Relaxed crystal structures

Th4Cr2Co2Si6CSe2 (I4/mmm), relaxed in r2SCAN:
{"group": "I4/mmm", "cell": {"a": 4.021, "c": 38.103}, "sites": [["C", "2a", 0, 0, 0], ["Cr", "4c", 0, 0.5, 0], ["Si", "4e", 0, 0, 0.457], ["Th", "4e", 0, 0, 0.0697], ["Co", "4e", 0, 0, 0.3952], ["Si", "8g", 0, 0.5, 0.1339], ["Th", "4e", 0, 0, 0.3058], ["Se", "4e", 0, 0, 0.2215]]}

Th4Cr2Ni2Si6CSe2 (I4/mmm), relaxed in r2SCAN:
{"group": "I4/mmm", "cell": {"a": 4.012, "c": 38.273}, "sites": [["C", "2a", 0, 0, 0], ["Cr", "4c", 0, 0.5, 0], ["Si", "4e", 0, 0, 0.4586], ["Th", "4e", 0, 0, 0.0692], ["Ni", "4e", 0, 0, 0.3957], ["Si", "8g", 0, 0.5, 0.1345], ["Th", "4e", 0, 0, 0.3055], ["Se", "4e", 0, 0, 0.2221]]}
